Relaxed surfaces of MnCr3O6 (P21)

Miller indices refer to the conventional cell with roughly a = 5.3 Å, b = 4.9 Å, c = 7.4 Å, beta = 95.4°. A slab's termination, or an adsorbate's site, needn't be the most stable one. Unless it was free, the lattice is the bulk crystal's, which may come from another functional.

A (001) slab with H added as an adsorbate (6 Cr, 1 H, 2 Mn and 12 O atoms, net moment 1 μB), relaxed in RPBE with the first 10 atoms held:
21
Lattice="4.9724 0 0 0 5.4194 0 0 0 20.3601" pbc="T T F"
O 3.295 1.424 5.972
O 4.165 4.116 5.959
Mn 2.577 3.202 6.351
Cr 4.852 0.454 6.484
O 1.546 4.77 6.948
O 0.985 2.057 6.976
Cr 2.528 0.951 7.735
Cr 0.019 3.612 7.739
O 4.212 0.019 8.26
O 3.338 2.692 8.334
O 0.881 3.603 9.538
O 1.704 0.904 9.552
Cr 2.527 2.632 10.073
Cr 0.105 5.381 10.113
O 4.063 1.526 10.917
O 3.489 4.192 10.877
Cr 2.512 0.323 11.546
Mn 0.06 3.155 11.463
O 0.813 4.873 11.92
O 1.706 2.204 12.09
H 2.194 2.752 12.725

A (001) slab (6 Cr, 2 Mn and 12 O atoms), relaxed in RPBE with the first 10 atoms held:
20
Lattice="4.9724 0 0 0 5.4194 0 0 0 20.3601" pbc="T T F"
O 3.295 1.424 5.972
O 4.165 4.116 5.959
Mn 2.577 3.202 6.351
Cr 4.852 0.454 6.484
O 1.546 4.77 6.948
O 0.985 2.057 6.976
Cr 2.528 0.951 7.735
Cr 0.019 3.612 7.739
O 4.212 0.019 8.26
O 3.338 2.692 8.334
O 0.855 3.609 9.524
O 1.729 0.864 9.597
Cr 2.508 2.691 10.12
Cr 0.047 5.353 10.123
O 4.038 1.532 10.91
O 3.478 4.243 10.886
Cr 2.373 0.43 11.373
Mn 0.099 3.099 11.508
O 1.685 2.185 11.902
O 0.816 4.878 11.885
